Relaxed point defects in CsAlS2 (C2/c)

Each is one defect in a periodic cell, named by the atoms that it adds and removes. Nearby atoms may have rearranged, and its site needn't be the most stable one. Unless it was free, the lattice is the bulk crystal's, which may come from another functional.

One S vacancy (Al12Cs12S23, charge +2), relaxed in r2SCAN:
47
Lattice="0 -12.3885 0 0.725 -6.1942 -10.7102 11.3256 -6.1942 0.1303" pbc="T T T"
S 9.334 -17.304 -10.154
S 5.66 -11.246 -10.105
Al 7.649 -18.58 -9.345
Al 3.935 -12.447 -9.299
Cs 4.137 -8.158 -9.274
Cs 11.413 -20.188 -9.2
Cs 7.447 -14.298 -9.197
Al 11.138 -12.747 -9.139
S 5.901 -17.422 -8.506
S 2.246 -11.174 -8.497
S 9.912 -11.114 -8.458
S 0.868 -7.336 -7.572
S 8.221 -19.781 -7.527
S 4.473 -13.591 -7.432
Al 6.534 -18.55 -6.656
Cs 10.308 -16.764 -6.591
Al 2.803 -12.315 -6.644
Cs 6.564 -10.593 -6.607
Cs 2.91 -16.673 -6.451
Al 10.481 -12.253 -6.525
S 1.107 -13.527 -5.766
S 8.806 -13.536 -5.807
S 4.892 -7.412 -5.752
S 7.14 -17.352 -4.845
S 3.39 -11.103 -4.814
S 11.033 -11.131 -4.706
Cs 9.082 -8.064 -4.135
Cs 5.574 -14.182 -4.011
Al 1.742 -12.33 -4.001
Al 9.31 -12.4 -3.917
Cs 1.756 -7.967 -3.947
Al 5.486 -6.209 -3.941
S 7.602 -11.168 -3.144
S 3.812 -4.975 -3.052
S 11.266 -17.353 -3.002
S 9.83 -13.579 -2.077
S 2.274 -13.53 -2.084
S 6.103 -7.372 -2.109
Al 0.349 -12.676 -1.675
Cs 4.55 -10.513 -1.424
Cs 7.951 -16.676 -1.286
Al 8.121 -12.327 -1.281
Al 4.38 -6.202 -1.25
Cs 0.641 -4.517 -1.318
S 6.403 -13.551 -0.49
S 2.697 -7.476 -0.412
S 10.14 -7.485 -0.374

One S vacancy (Al12Cs12S23, charge -2), relaxed in r2SCAN:
47
Lattice="0 -12.3885 0 0.725 -6.1942 -10.7102 11.3256 -6.1942 0.1303" pbc="T T T"
S 5.622 -11.134 -10.181
S 9.355 -17.402 -10.145
Cs 11.682 -20.671 -9.383
Cs 8.023 -14.067 -9.372
Al 0.637 -6.045 -9.352
Al 7.676 -18.642 -9.293
Al 3.982 -12.436 -9.332
Cs 3.766 -8.021 -9.24
S 5.999 -17.394 -8.452
S 2.219 -11.316 -8.514
S 9.959 -11.159 -8.352
S 8.257 -19.804 -7.459
S 4.631 -13.59 -7.524
S 0.676 -7.604 -7.338
Cs 10.297 -16.785 -6.738
Al 2.868 -12.454 -6.664
Cs 6.666 -10.591 -6.662
Al 6.569 -18.571 -6.619
Cs 2.786 -16.961 -6.614
Al 10.399 -12.422 -6.571
S 1.341 -13.842 -5.803
S 8.572 -13.546 -5.767
S 4.919 -7.459 -5.764
S 3.349 -11.18 -4.891
S 7.083 -17.342 -4.811
S 10.893 -11.222 -4.676
Al 1.618 -12.429 -4.028
Al 5.445 -6.229 -3.957
Cs 5.294 -14.171 -3.907
Al 9.168 -12.425 -3.921
Cs 1.505 -8.211 -3.865
Cs 9.257 -8.022 -3.864
S 11.054 -17.533 -3.553
S 7.458 -11.198 -3.078
S 3.737 -5.014 -3.123
S 9.725 -13.606 -2.08
S 6.046 -7.378 -2.117
S 2.223 -13.245 -2.046
Cs 8.238 -16.801 -1.271
Al 8.041 -12.383 -1.256
Al 0.493 -11.628 -1.296
Al 4.352 -6.15 -1.286
Cs 0.554 -4.12 -1.321
Cs 4.262 -10.556 -1.196
S 2.691 -7.408 -0.458
S 6.362 -13.624 -0.405
S 10.293 -7.163 -0.386

One Cs vacancy (Al12Cs11S24, charge -1), relaxed in r2SCAN:
47
Lattice="0 -12.3885 0 0.725 -6.1942 -10.7102 11.3256 -6.1942 0.1303" pbc="T T T"
S 1.871 -17.489 -10.198
S 9.266 -17.271 -10.191
S 5.71 -11.166 -10.16
Al 7.652 -18.584 -9.33
Cs 7.674 -14.188 -9.301
Al 11.49 -12.513 -9.256
Al 4.001 -12.389 -9.313
Cs 3.981 -7.994 -9.344
S 5.947 -17.356 -8.482
S 2.388 -11.074 -8.45
S 9.786 -11.294 -8.439
S 8.201 -19.775 -7.509
S 4.565 -13.559 -7.467
S 0.716 -7.491 -7.535
Cs 10.421 -16.931 -6.752
Cs 2.651 -16.64 -6.837
Al 6.54 -18.527 -6.65
Al 10.34 -12.443 -6.6
Al 2.872 -12.317 -6.643
Cs 6.608 -10.549 -6.641
S 1.167 -13.544 -5.843
S 4.851 -7.363 -5.794
S 8.651 -13.667 -5.75
S 7.158 -17.369 -4.817
S 3.437 -11.177 -4.774
S 10.887 -11.207 -4.793
Cs 5.464 -14.24 -3.968
Al 1.733 -12.428 -3.984
Cs 1.669 -7.988 -3.992
Al 5.463 -6.194 -3.966
Al 9.194 -12.429 -3.948
Cs 9.261 -7.987 -3.943
S 7.497 -11.171 -3.155
S 3.773 -4.975 -3.113
S 11.367 -17.399 -3.004
S 2.274 -13.67 -2.183
S 9.761 -13.545 -2.09
S 6.078 -7.364 -2.138
Al 0.591 -12.441 -1.328
Al 8.057 -12.318 -1.289
Cs 4.325 -10.545 -1.291
Al 4.388 -6.138 -1.283
Cs 0.505 -4.542 -1.175
Cs 8.281 -16.636 -1.089
S 6.359 -13.554 -0.468
S 10.21 -7.486 -0.398
S 2.724 -7.382 -0.425

One Al vacancy (Al11Cs12S24, charge -3), relaxed in r2SCAN:
47
Lattice="0 -12.3885 0 0.725 -6.1942 -10.7102 11.3256 -6.1942 0.1303" pbc="T T T"
S 1.976 -17.199 -10.435
S 5.612 -11.122 -10.168
S 9.441 -17.442 -10.106
Cs 8.309 -14.072 -9.355
Al 3.95 -12.412 -9.358
Cs 11.486 -20.571 -9.25
Al 7.7 -18.603 -9.273
Cs 3.349 -7.879 -9.278
S 6.045 -17.307 -8.46
S 2.213 -11.248 -8.523
S 9.673 -11.004 -8.194
S 4.523 -13.624 -7.553
S 8.273 -19.723 -7.417
S 0.687 -7.574 -7.162
Cs 2.52 -16.914 -6.951
Al 2.838 -12.402 -6.694
Cs 6.643 -10.564 -6.696
Al 6.579 -18.482 -6.622
Al 10.384 -12.358 -6.633
Cs 10.374 -16.722 -6.492
S 1.178 -13.651 -5.844
S 4.892 -7.34 -5.8
S 8.579 -13.569 -5.726
S 3.426 -11.208 -4.885
S 7.158 -17.333 -4.772
S 10.9 -11.203 -4.649
Cs 5.465 -14.197 -3.963
Al 1.727 -12.433 -4.003
Cs 9.259 -8.021 -4.014
Al 5.462 -6.175 -3.961
Al 9.2 -12.435 -3.917
Cs 1.669 -8.024 -3.911
S 11.356 -17.39 -3.141
S 3.775 -4.935 -3.144
S 7.507 -11.201 -3.034
S 2.355 -13.563 -2.194
S 9.748 -13.651 -2.075
S 6.029 -7.345 -2.125
Cs 0.557 -4.332 -1.428
Al 0.545 -12.357 -1.289
Al 4.347 -6.095 -1.298
Al 8.089 -12.4 -1.226
Cs 4.289 -10.564 -1.22
Cs 8.407 -16.91 -0.965
S 10.237 -7.567 -0.757
S 2.648 -7.332 -0.507
S 6.401 -13.618 -0.368

One Al vacancy (Al11Cs12S24, charge -2, atomic moments summing to 0.6 μB), relaxed in r2SCAN:
47
Lattice="0 -12.3885 0 0.725 -6.1942 -10.7102 11.3256 -6.1942 0.1303" pbc="T T T"
S 9.38 -17.421 -10.182
S 1.476 -17.286 -10.234
S 5.65 -11.155 -10.142
Cs 8.156 -14.094 -9.398
Cs 11.488 -20.338 -9.251
Al 7.669 -18.61 -9.342
Al 3.985 -12.419 -9.287
Cs 3.495 -7.898 -9.236
S 6.007 -17.342 -8.487
S 2.277 -11.225 -8.448
S 10.171 -11.093 -8.393
S 8.254 -19.753 -7.496
S 4.565 -13.604 -7.47
S 0.872 -7.67 -7.072
Cs 2.624 -16.874 -6.819
Cs 6.692 -10.553 -6.716
Al 6.57 -18.513 -6.648
Al 2.872 -12.38 -6.604
Al 10.593 -12.438 -6.646
Cs 10.374 -16.719 -6.5
S 8.633 -13.461 -5.898
S 4.914 -7.38 -5.793
S 1.215 -13.628 -5.743
S 7.141 -17.34 -4.808
S 3.452 -11.194 -4.784
S 10.919 -11.161 -4.72
Cs 9.207 -8.022 -4.069
Cs 5.464 -14.2 -3.963
Al 9.203 -12.39 -4.012
Al 5.464 -6.195 -3.961
Al 1.724 -12.386 -3.908
Cs 1.718 -8.021 -3.854
S 11.335 -17.35 -3.069
S 7.478 -11.194 -3.136
S 3.79 -4.949 -3.108
S 9.709 -13.634 -2.178
S 6.01 -7.387 -2.132
S 2.294 -13.459 -2.023
Cs 0.558 -4.329 -1.421
Al 0.333 -12.435 -1.274
Al 8.057 -12.381 -1.316
Al 4.358 -6.129 -1.272
Cs 4.241 -10.553 -1.201
Cs 8.304 -16.874 -1.095
S 10.055 -7.667 -0.853
S 6.361 -13.6 -0.449
S 2.673 -7.366 -0.424

One interstitial S atom (Al12Cs12S25, charge -2), loosely relaxed in r2SCAN:
49
Lattice="0 -12.3885 0 0.725 -6.1942 -10.7102 11.3256 -6.1942 0.1303" pbc="T T T"
S 2.094 -17.516 -10.246
S 5.58 -11.21 -10.227
S 9.108 -17.1 -9.977
Cs 7.751 -13.988 -9.382
Al 7.597 -18.583 -9.265
Al 3.943 -12.489 -9.339
Al 11.61 -12.381 -9.283
Cs 3.939 -8.063 -9.348
Cs 11.463 -20.161 -9.149
S 10.115 -10.881 -8.574
S 5.794 -17.51 -8.437
S 2.312 -11.202 -8.446
S 0.581 -7.394 -7.561
S 8.173 -19.825 -7.463
S 4.496 -13.704 -7.541
Cs 6.294 -10.42 -6.777
Al 2.854 -12.455 -6.654
Al 10.272 -12.147 -6.692
Al 6.426 -18.679 -6.627
Cs 2.676 -16.882 -6.599
Cs 10.19 -16.703 -6.577
S 8.276 -12.897 -6.262
S 1.162 -13.698 -5.841
S 4.701 -7.5 -5.799
S 7.072 -17.594 -4.793
S 3.441 -11.296 -4.827
S 10.942 -11.353 -4.707
Cs 5.773 -14.337 -4.151
S 9.242 -14.944 -3.955
Al 1.788 -12.569 -3.998
Al 5.364 -6.371 -3.97
Al 9.233 -12.752 -3.937
Cs 9.231 -8.226 -3.921
Cs 1.379 -8.146 -3.821
S 7.548 -11.354 -3.117
S 3.717 -5.094 -3.133
S 11.409 -17.595 -3.042
S 2.444 -13.711 -2.177
S 5.99 -7.509 -2.131
S 10.19 -12.969 -1.576
Cs 4.486 -10.689 -1.365
Cs 8.335 -16.661 -1.277
Al 0.729 -12.493 -1.341
Al 4.305 -6.26 -1.311
Cs 0.822 -4.253 -1.213
Al 8.212 -12.179 -1.145
S 6.559 -13.6 -0.401
S 2.657 -7.503 -0.427
S 10.305 -7.434 -0.37

One interstitial S atom (Al12Cs12S25, charge -1, atomic moments summing to 0.6 μB), loosely relaxed in r2SCAN:
49
Lattice="0 -12.3885 0 0.725 -6.1942 -10.7102 11.3256 -6.1942 0.1303" pbc="T T T"
S 2.004 -17.476 -10.228
S 5.611 -11.208 -10.199
S 9.265 -17.216 -10.009
Cs 7.684 -14.146 -9.38
Al 7.665 -18.603 -9.267
Al 3.941 -12.464 -9.339
Al 11.553 -12.406 -9.284
Cs 3.948 -8.046 -9.346
Cs 11.53 -20.319 -9.166
S 9.972 -10.993 -8.554
S 5.899 -17.458 -8.455
S 2.281 -11.196 -8.476
S 0.623 -7.409 -7.563
S 8.23 -19.815 -7.451
S 4.487 -13.671 -7.526
Al 2.834 -12.415 -6.664
Al 10.276 -12.246 -6.698
Cs 6.439 -10.487 -6.706
Al 6.494 -18.636 -6.633
Cs 2.735 -16.845 -6.634
Cs 10.278 -16.731 -6.564
S 8.333 -13.169 -6.203
S 1.135 -13.651 -5.841
S 4.783 -7.468 -5.803
S 7.101 -17.504 -4.803
S 3.419 -11.255 -4.829
S 10.901 -11.31 -4.751
Cs 5.633 -14.267 -4.044
Al 1.752 -12.516 -3.998
Al 5.401 -6.313 -3.972
S 9.244 -14.823 -3.88
Al 9.226 -12.627 -3.944
Cs 1.521 -8.072 -3.931
Cs 9.239 -8.114 -3.921
S 7.575 -11.311 -3.087
S 3.739 -5.051 -3.134
S 11.387 -17.508 -3.03
S 2.365 -13.689 -2.177
S 6.013 -7.463 -2.136
S 10.138 -13.209 -1.653
Cs 8.191 -16.761 -1.256
Al 0.668 -12.454 -1.337
Cs 4.415 -10.654 -1.336
Al 4.322 -6.221 -1.305
Cs 0.692 -4.309 -1.268
Al 8.201 -12.27 -1.154
S 6.526 -13.611 -0.403
S 2.658 -7.465 -0.447
S 10.253 -7.428 -0.385

One interstitial Cs atom (Al12Cs13S24, charge +1), relaxed in r2SCAN:
49
Lattice="0 -12.3885 0 0.725 -6.1942 -10.7102 11.3256 -6.1942 0.1303" pbc="T T T"
S 9.3 -17.334 -10.211
S 5.752 -11.264 -10.118
S 2.053 -17.668 -9.99
Cs 11.719 -20.626 -9.58
Al 7.634 -18.613 -9.372
Al 4.063 -12.503 -9.294
Cs 4.085 -8.106 -9.349
Cs 7.765 -14.212 -9.234
Al 11.53 -12.55 -9.137
S 5.99 -17.345 -8.503
S 2.453 -11.186 -8.46
S 9.947 -11.066 -8.516
S 8.181 -19.842 -7.566
S 4.552 -13.691 -7.455
Cs 10.684 -17.446 -7.347
S 11.764 -13.701 -7.206
Al 6.566 -18.53 -6.692
Cs 6.335 -10.365 -6.654
Cs 2.814 -16.764 -6.617
Al 2.908 -12.408 -6.606
Al 10.256 -12.127 -6.582
S 1.192 -13.613 -5.769
S 8.305 -12.976 -5.841
S 4.846 -7.299 -5.808
S 7.168 -17.38 -4.839
S 3.419 -11.211 -4.764
S 10.908 -10.981 -4.756
Cs 9.846 -15.521 -4.644
Al 9.085 -12.008 -3.959
Cs 1.967 -7.915 -3.976
Al 5.484 -6.194 -3.953
Cs 5.445 -14.162 -3.943
Al 1.776 -12.486 -3.9
Cs 9.278 -7.891 -3.832
S 3.844 -4.927 -3.071
S 7.423 -10.869 -3.023
S 0.205 -11.232 -2.867
S 9.691 -13.376 -2.228
S 6.074 -7.397 -2.152
S 2.356 -13.759 -2.129
Cs 0.618 -4.433 -1.355
Al 7.972 -12.235 -1.333
Cs 4.287 -10.559 -1.255
Al 4.417 -6.159 -1.276
Cs 8.031 -16.816 -1.071
Al 0.724 -12.567 -1.15
S 6.348 -13.559 -0.523
S 2.725 -7.409 -0.455
S 10.293 -7.555 -0.257

One interstitial Al atom (Al13Cs12S24, charge +3), relaxed in r2SCAN:
49
Lattice="0 -12.3885 0 0.725 -6.1942 -10.7102 11.3256 -6.1942 0.1303" pbc="T T T"
S 9.462 -17.63 -10.499
S 1.601 -17.209 -10.259
S 5.61 -11.139 -10.068
Al 7.761 -18.63 -9.367
Cs 11.55 -20.366 -9.26
Cs 7.656 -14.175 -9.297
Al 3.94 -12.437 -9.341
Cs 3.937 -7.94 -9.339
Al 11.447 -12.434 -9.182
S 2.269 -11.14 -8.615
S 6.282 -17.208 -8.42
S 9.747 -11.431 -8.051
S 0.998 -7.446 -7.592
S 8.455 -19.714 -7.503
S 4.456 -13.564 -7.463
Cs 10.578 -16.821 -7.333
Cs 2.902 -16.71 -6.729
Al 2.745 -12.289 -6.747
Al 6.902 -18.372 -6.631
Cs 6.466 -10.424 -6.64
Al 10.665 -12.625 -6.435
S 0.983 -13.486 -5.959
S 5.254 -7.105 -5.668
S 9.066 -14.229 -5.622
S 3.199 -11.027 -4.927
S 7.499 -17.143 -4.61
S 11.003 -11.517 -4.524
Al 1.471 -12.228 -4.205
Cs 5.071 -14.085 -3.969
Cs 2.079 -7.887 -4.006
Al 9.24 -15.793 -3.919
Al 9.237 -12.686 -3.92
Cs 9.238 -8.24 -3.917
Al 5.686 -6.036 -3.766
S 7.468 -11.519 -3.315
S 10.987 -17.137 -3.228
S 3.957 -4.835 -3.045
S 1.904 -13.297 -2.304
S 9.409 -14.23 -2.218
S 6.174 -7.293 -2.012
Al 7.812 -12.627 -1.404
Al 0.257 -12.176 -1.339
Cs 0.697 -4.23 -1.327
Cs 4.258 -10.516 -1.246
Al 4.411 -6.096 -1.225
Cs 7.904 -16.823 -0.504
S 2.702 -7.371 -0.509
S 6.153 -13.64 -0.376
S 10.03 -7.324 -0.337

One interstitial Al atom (Al13Cs12S24, charge +2, atomic moments summing to 0.4 μB), relaxed in r2SCAN:
49
Lattice="0 -12.3885 0 0.725 -6.1942 -10.7102 11.3256 -6.1942 0.1303" pbc="T T T"
S 9.542 -17.73 -10.449
S 1.794 -17.351 -10.181
S 5.646 -11.165 -10.088
Al 7.801 -18.689 -9.344
Cs 7.68 -14.149 -9.346
Al 3.954 -12.422 -9.32
Cs 3.926 -7.94 -9.285
Cs 11.592 -20.466 -9.222
Al 11.507 -12.439 -9.152
S 2.289 -11.131 -8.566
S 6.324 -17.225 -8.457
S 9.816 -11.249 -8.222
S 0.859 -7.412 -7.463
S 8.447 -19.734 -7.45
S 4.451 -13.563 -7.447
Cs 10.538 -16.747 -7.349
Cs 2.844 -16.712 -6.661
Al 2.748 -12.284 -6.684
Al 6.885 -18.362 -6.622
Cs 6.504 -10.462 -6.622
Al 10.459 -12.488 -6.497
S 0.999 -13.478 -5.891
S 8.663 -13.823 -5.808
S 5.188 -7.106 -5.726
S 3.229 -11.062 -4.847
S 7.45 -17.138 -4.661
S 10.869 -11.383 -4.586
Al 9.346 -15.686 -4.223
Al 1.505 -12.282 -4.067
Cs 5.17 -14.107 -3.978
Al 9.08 -12.534 -3.993
Cs 1.895 -7.932 -3.986
Cs 9.254 -8.13 -3.875
Al 5.637 -6.038 -3.83
S 7.393 -11.375 -3.167
S 3.908 -4.859 -3.059
S 11.073 -17.308 -3.001
S 9.399 -14.169 -2.403
S 2.08 -13.466 -2.24
S 6.135 -7.312 -2.075
Al 7.854 -12.654 -1.388
Al 0.424 -12.32 -1.28
Cs 0.674 -4.316 -1.341
Cs 4.284 -10.546 -1.249
Al 4.398 -6.109 -1.242
Cs 7.995 -16.909 -0.747
S 2.699 -7.373 -0.482
S 6.216 -13.708 -0.353
S 10.158 -7.436 -0.249

S in place of one Cs atom (Al12Cs11S25, charge +1), relaxed in r2SCAN:
48
Lattice="0 -12.3885 0 0.725 -6.1942 -10.7102 11.3256 -6.1942 0.1303" pbc="T T T"
S 5.202 -11.136 -10.151
S 1.9 -17.481 -10.135
S 9.959 -17.746 -9.906
Al 3.684 -12.655 -9.548
Cs 7.646 -14.029 -9.319
Al 11.491 -12.515 -9.254
Cs 4.007 -7.842 -9.319
S 11.442 -19.017 -9.134
Al 7.941 -18.816 -9.1
S 1.7 -11.559 -8.719
S 6.417 -17.313 -8.484
S 9.769 -11.269 -8.499
S 4.236 -13.723 -7.68
S 0.605 -7.528 -7.529
S 8.386 -19.85 -7.22
Cs 2.564 -16.78 -6.738
Al 2.588 -12.601 -6.693
Cs 6.575 -10.525 -6.694
Al 6.703 -18.488 -6.558
Al 10.263 -12.391 -6.631
Cs 10.261 -16.725 -6.276
S 4.928 -7.274 -5.838
S 0.971 -13.706 -5.71
S 8.501 -13.499 -5.741
S 3.274 -11.196 -5.115
S 10.854 -11.16 -4.835
S 7.191 -17.302 -4.715
Cs 1.746 -8.002 -4.153
Cs 5.472 -14.202 -3.954
Al 1.702 -12.419 -4.002
Al 5.461 -6.132 -3.962
Al 9.243 -12.409 -3.915
Cs 9.185 -7.992 -3.793
S 3.732 -4.911 -3.21
S 11.415 -17.359 -2.96
S 7.704 -11.171 -2.771
S 9.978 -13.717 -2.224
S 2.422 -13.527 -2.181
S 5.99 -7.273 -2.086
Cs 0.665 -4.334 -1.651
Al 4.203 -6.109 -1.372
Al 0.671 -12.4 -1.294
Cs 4.356 -10.532 -1.253
Cs 8.375 -16.771 -1.189
Al 8.378 -12.613 -1.219
S 2.511 -7.473 -0.726
S 10.308 -7.514 -0.406
S 6.695 -13.706 -0.255

S in place of one Cs atom (Al12Cs11S25, charge -1), loosely relaxed in r2SCAN:
48
Lattice="0 -12.3885 0 0.725 -6.1942 -10.7102 11.3256 -6.1942 0.1303" pbc="T T T"
S 1.269 -15.766 -10.393
S 1.848 -17.738 -10.183
S 9.2 -17.186 -10.144
S 5.79 -11.027 -10.063
Al 7.579 -18.516 -9.34
Al 4.048 -12.257 -9.266
Cs 4.05 -7.999 -9.272
Cs 7.538 -14.181 -9.246
Al 11.366 -12.738 -9.195
S 5.86 -17.318 -8.466
S 9.762 -11.426 -8.407
S 2.391 -10.975 -8.44
S 8.108 -19.758 -7.548
S 0.702 -7.595 -7.462
S 4.569 -13.428 -7.402
Cs 2.495 -16.487 -6.99
Cs 10.32 -16.926 -6.702
Al 6.479 -18.495 -6.641
Al 2.825 -12.222 -6.631
Cs 6.632 -10.515 -6.561
Al 10.343 -12.505 -6.537
S 1.1 -13.459 -5.889
S 4.836 -7.332 -5.709
S 8.648 -13.674 -5.65
S 7.169 -17.314 -4.855
S 10.904 -11.194 -4.796
S 3.347 -11.127 -4.717
Cs 5.464 -14.189 -3.964
Al 1.659 -12.427 -3.992
Cs 9.196 -7.96 -4.022
Al 9.189 -12.356 -3.906
Al 5.497 -6.112 -3.93
Cs 1.643 -7.942 -3.815
S 7.493 -11.071 -3.153
S 3.84 -4.863 -3.074
S 11.264 -17.471 -2.965
S 2.186 -13.766 -2.244
S 6.177 -7.212 -2.085
S 9.75 -13.422 -2.028
Al 0.463 -12.628 -1.408
Al 8.024 -12.197 -1.267
Cs 4.176 -10.416 -1.258
Al 4.506 -5.966 -1.227
Cs 0.561 -4.586 -1.187
Cs 8.389 -16.461 -0.928
S 6.285 -13.424 -0.514
S 10.146 -7.65 -0.374
S 2.858 -7.219 -0.403

S in place of one Cs atom (Al12Cs11S25, charge -3), relaxed in r2SCAN:
48
Lattice="0 -12.3885 0 0.725 -6.1942 -10.7102 11.3256 -6.1942 0.1303" pbc="T T T"
S 8.744 -16.781 -10.55
S 1.966 -17.515 -10.202
S 5.738 -11.147 -10.11
S 10.14 -19.554 -9.831
Cs 4.188 -7.927 -9.389
Al 8.023 -18.751 -9.343
Al 11.567 -12.528 -9.272
Cs 7.617 -14.071 -9.212
Al 4.036 -12.355 -9.249
S 6.095 -17.425 -8.488
S 9.869 -11.307 -8.473
S 2.506 -10.97 -8.358
S 0.798 -7.522 -7.569
S 4.589 -13.537 -7.403
S 8.032 -19.901 -7.276
Cs 10.369 -17.085 -7.104
Cs 2.706 -16.627 -6.858
Al 10.409 -12.47 -6.658
Al 6.452 -18.522 -6.613
Al 2.909 -12.279 -6.586
Cs 6.623 -10.56 -6.533
S 8.7 -13.686 -5.879
S 1.196 -13.509 -5.83
S 4.657 -7.237 -5.743
S 10.933 -11.187 -4.898
S 7.057 -17.315 -4.781
S 3.48 -11.168 -4.708
Al 9.215 -12.42 -4.063
Al 1.764 -12.424 -3.957
Cs 5.579 -14.187 -3.852
Cs 1.665 -7.997 -3.946
Cs 9.198 -8.017 -3.866
Al 5.367 -6.117 -3.929
S 7.563 -11.274 -3.194
S 11.396 -17.405 -2.993
S 3.694 -4.913 -3.011
S 9.901 -13.61 -2.356
S 2.309 -13.69 -2.186
S 6.019 -7.328 -2.144
Al 0.649 -12.447 -1.328
Cs 4.665 -10.569 -1.2
Al 4.373 -6.106 -1.229
Al 8.347 -12.493 -1.067
Cs 8.479 -16.374 -0.899
Cs 0.271 -4.689 -0.906
S 6.358 -13.572 -0.522
S 10.269 -7.482 -0.408
S 2.741 -7.369 -0.334

S in place of one Cs atom (Al12Cs11S25, charge -2, atomic moments summing to 0.6 μB), relaxed in r2SCAN:
48
Lattice="0 -12.3885 0 0.725 -6.1942 -10.7102 11.3256 -6.1942 0.1303" pbc="T T T"
S 2.007 -17.525 -10.195
S 5.754 -11.184 -10.108
S 10.192 -19.044 -9.693
Al 7.964 -18.778 -9.27
Al 11.576 -12.489 -9.263
Al 4.026 -12.384 -9.269
Cs 4.173 -7.959 -9.34
Cs 7.673 -14.048 -9.231
S 6.287 -17.368 -8.453
S 9.905 -11.219 -8.465
S 2.492 -10.997 -8.389
S 0.755 -7.502 -7.555
S 4.555 -13.583 -7.43
S 8.009 -20.03 -7.308
Cs 10.365 -16.944 -6.864
Cs 2.642 -16.623 -6.835
Al 10.386 -12.425 -6.651
Al 6.524 -18.56 -6.59
Al 2.885 -12.303 -6.61
Cs 6.523 -10.61 -6.534
S 8.666 -13.661 -5.893
S 1.151 -13.502 -5.848
S 4.679 -7.201 -5.769
S 7.162 -17.385 -4.759
S 10.899 -11.217 -4.826
S 3.463 -11.189 -4.731
Al 9.186 -12.472 -4.047
Al 1.747 -12.435 -3.969
Cs 5.52 -14.241 -3.9
Cs 9.243 -8.056 -3.888
Cs 1.674 -7.996 -3.946
Al 5.414 -6.134 -3.929
S 7.485 -11.328 -3.208
S 11.393 -17.4 -2.991
S 3.768 -4.904 -3.01
S 9.809 -13.656 -2.286
S 2.288 -13.71 -2.198
S 6.044 -7.365 -2.146
Al 0.654 -12.437 -1.326
Al 8.215 -12.44 -1.224
Cs 4.585 -10.576 -1.199
Al 4.394 -6.132 -1.235
Cs 8.317 -16.593 -1.047
Cs 0.403 -4.601 -1.034
S 6.412 -13.6 -0.452
S 2.736 -7.378 -0.373
S 10.246 -7.431 -0.399
S 8.253 -10.608 0.094

S in place of one Al atom (Al11Cs12S25, charge +3), relaxed in r2SCAN:
48
Lattice="0 -12.3885 0 0.725 -6.1942 -10.7102 11.3256 -6.1942 0.1303" pbc="T T T"
S 1.63 -17.249 -10.189
S 9.325 -17.356 -10.129
S 5.793 -11.339 -10.045
Cs 4.227 -8.231 -9.49
Al 7.624 -18.664 -9.387
Cs 11.488 -20.088 -9.252
Al 4.013 -12.465 -9.24
S 11.5 -12.175 -9.24
Cs 7.412 -14.427 -9.128
S 5.845 -17.538 -8.579
S 2.311 -11.16 -8.491
S 10.066 -11.03 -8.412
S 0.884 -7.111 -7.86
S 8.115 -19.937 -7.586
S 4.481 -13.578 -7.342
Al 6.436 -18.662 -6.715
Cs 10.209 -16.925 -6.612
Al 2.746 -12.341 -6.624
Al 10.496 -12.299 -6.458
Cs 3.032 -16.628 -6.412
Cs 6.322 -10.574 -6.441
S 1.02 -13.593 -5.856
S 8.881 -13.594 -5.816
S 4.753 -7.433 -5.762
S 7.059 -17.399 -4.953
S 3.22 -11.179 -4.745
S 11.161 -11.217 -4.707
Cs 9.137 -8.065 -4.188
Cs 5.454 -14.168 -3.958
Al 1.538 -12.443 -4.016
Al 5.458 -6.261 -3.957
Al 9.39 -12.442 -3.892
Cs 1.782 -8.07 -3.725
S 7.71 -11.17 -3.168
S 11.099 -17.408 -3.059
S 3.856 -5.01 -2.965
S 2.053 -13.6 -2.096
S 9.899 -13.594 -2.051
S 6.171 -7.42 -2.148
Cs 7.89 -16.623 -1.499
Cs 4.613 -10.561 -1.477
Al 0.447 -12.298 -1.443
Al 8.171 -12.339 -1.29
Cs 0.709 -4.529 -1.297
Al 4.479 -6.267 -1.2
S 6.429 -13.572 -0.582
S 2.799 -7.541 -0.333
S 10.052 -7.102 -0.039

S in place of one Al atom (Al11Cs12S25, charge +1), relaxed in r2SCAN:
48
Lattice="0 -12.3885 0 0.725 -6.1942 -10.7102 11.3256 -6.1942 0.1303" pbc="T T T"
S 1.638 -17.793 -10.08
S 9.365 -17.321 -10.118
S 5.677 -11.213 -10.131
Al 7.686 -18.595 -9.306
Cs 7.547 -14.291 -9.3
S 11.452 -12.87 -9.296
Al 3.955 -12.416 -9.318
Cs 4.041 -8.086 -9.253
Cs 11.473 -20.267 -9.243
S 5.959 -17.414 -8.468
S 9.981 -11.633 -8.542
S 2.266 -11.155 -8.514
S 8.27 -19.803 -7.496
S 4.49 -13.595 -7.479
S 1.054 -7.271 -7.141
Al 2.813 -12.331 -6.671
Al 6.578 -18.567 -6.634
Cs 10.394 -16.712 -6.57
Cs 6.541 -10.595 -6.554
Cs 2.877 -16.695 -6.491
Al 10.531 -12.449 -6.409
S 1.083 -13.517 -5.847
S 4.923 -7.424 -5.757
S 8.738 -13.59 -5.722
S 7.15 -17.356 -4.823
S 3.43 -11.181 -4.831
S 10.84 -11.015 -4.746
Cs 5.473 -14.189 -3.977
Al 1.7 -12.358 -4.027
Cs 9.146 -7.98 -4.048
Al 9.218 -12.349 -3.896
Cs 1.821 -7.985 -3.865
Al 5.486 -6.219 -3.945
S 11.4 -17.203 -3.063
S 7.496 -11.156 -3.091
S 3.819 -4.96 -3.079
S 2.161 -13.592 -2.188
S 9.828 -13.502 -2.066
S 6.051 -7.405 -2.118
Al 0.425 -12.384 -1.505
Cs 8.008 -16.635 -1.408
Cs 4.404 -10.586 -1.371
Cs 0.571 -4.368 -1.366
Al 4.372 -6.175 -1.265
Al 8.101 -12.308 -1.248
S 9.864 -7.174 -0.721
S 6.414 -13.564 -0.442
S 2.677 -7.426 -0.428
